Relaxed structures: I41/amd Sn(101) on I41/amd HfSiO4(100)

2 cells of Sn(101) on 1 of HfSiO4(100), with [010] along [001]; the film is strained by +2.2% and −1.4% in the plane and +0.2% along its normal. The learned potential PET-MAD placed the film on the substrate, for up to three pairs of terminations. DFT then relaxed up to 6 Å on each side of the interface, with the rest of the substrate held and the rest of the film rigid, and the same atoms of each slab alone.

The interface (Hf12O48Si12Sn20), relaxed in r2SCAN+rVV10:
92
Lattice="5.9625 0 0 0 6.557 0 0 0 46.08" pbc="T T F"
O 5.711 0.001 6.971
O 4.722 3.277 6.971
O 3.362 1.182 8.025
O 1.109 2.094 8.023
Si 5.926 3.277 8.028
O 1.108 4.462 8.022
O 3.361 5.371 8.023
Si 4.507 6.555 8.028
Hf 3.05 3.277 8.205
Hf 1.419 6.556 8.205
O 4.947 3.279 9.377
O 5.487 6.555 9.377
O 2.587 3.279 10.224
O 1.883 6.555 10.225
Hf 5.941 0 11.428
O 4.043 1.214 11.44
O 0.427 2.063 11.44
Si 1.5 3.277 11.437
Hf 4.493 3.279 11.428
O 0.428 4.492 11.441
O 4.044 5.342 11.44
Si 2.972 6.556 11.436
O 1.904 0 12.652
O 2.567 3.279 12.652
O 5.549 0 13.504
O 4.886 3.279 13.504
Hf 1.491 0 14.717
Si 4.472 0 14.717
O 3.395 1.213 14.717
O 1.077 2.065 14.717
Si 0 3.279 14.717
Hf 2.981 3.279 14.717
O 1.077 4.492 14.717
O 3.395 5.344 14.717
O 5.549 0 15.93
O 4.886 3.279 15.93
O 1.904 0 16.782
O 2.567 3.279 16.782
Hf 0 0 17.995
Si 2.981 0 17.995
O 4.058 1.213 17.995
O 0.414 2.065 17.995
Si 1.491 3.279 17.995
Hf 4.472 3.279 17.995
O 0.414 4.492 17.995
O 4.058 5.344 17.995
O 1.904 0 19.209
O 2.567 3.279 19.209
O 5.549 0 20.061
O 4.886 3.279 20.061
Hf 1.497 0 21.269
Si 4.475 0 21.273
O 3.403 1.214 21.271
O 1.065 2.064 21.275
Hf 2.972 3.279 21.28
Si 5.953 3.279 21.281
O 1.066 4.493 21.274
O 3.403 5.344 21.271
O 5.556 0 22.491
O 4.873 3.28 22.497
O 1.925 0.001 23.323
O 2.54 3.279 23.334
Hf 0.015 6.555 24.526
Si 2.969 0 24.578
O 4.073 1.197 24.588
O 0.394 2.072 24.587
Si 1.496 3.275 24.596
Hf 4.44 3.279 24.562
O 0.399 4.483 24.585
O 4.073 5.359 24.597
O 1.831 6.553 25.724
O 2.623 3.266 25.751
Sn 5.248 3.25 27.735
Sn 5.144 0.253 27.939
Sn 2.16 6.402 27.964
Sn 2.253 3.474 28.126
Sn 5.199 4.925 30.324
Sn 2.216 1.602 30.565
Sn 5.199 1.81 30.643
Sn 2.219 5.15 30.954
Sn 2.217 3.138 33.129
Sn 5.199 6.416 33.129
Sn 2.217 0.157 33.699
Sn 5.198 3.435 33.699
Sn 5.198 1.452 36.093
Sn 2.217 4.73 36.093
Sn 2.219 1.681 36.401
Sn 5.2 4.96 36.401
Sn 5.203 3.059 38.781
Sn 2.222 6.337 38.781
Sn 5.201 0.047 39.028
Sn 2.22 3.326 39.028

The strained slab of I41/amd Sn(101) alone (Sn20), relaxed in r2SCAN+rVV10:
20
Lattice="5.9625 0 0 0 6.557 0 0 0 25.6" pbc="T T F"
Sn 5.201 3.215 7.296
Sn 2.218 6.493 7.296
Sn 5.199 0.252 7.457
Sn 2.22 3.53 7.458
Sn 2.223 1.666 9.842
Sn 5.204 4.944 9.842
Sn 5.204 1.878 10.16
Sn 2.222 5.156 10.161
Sn 2.229 3.188 12.505
Sn 5.21 6.467 12.505
Sn 2.229 0.207 13.075
Sn 5.21 3.486 13.075
Sn 5.21 1.503 15.469
Sn 2.228 4.781 15.469
Sn 2.23 1.732 15.778
Sn 5.212 5.01 15.778
Sn 5.214 3.109 18.158
Sn 2.233 6.388 18.158
Sn 5.213 0.098 18.404
Sn 2.231 3.376 18.404
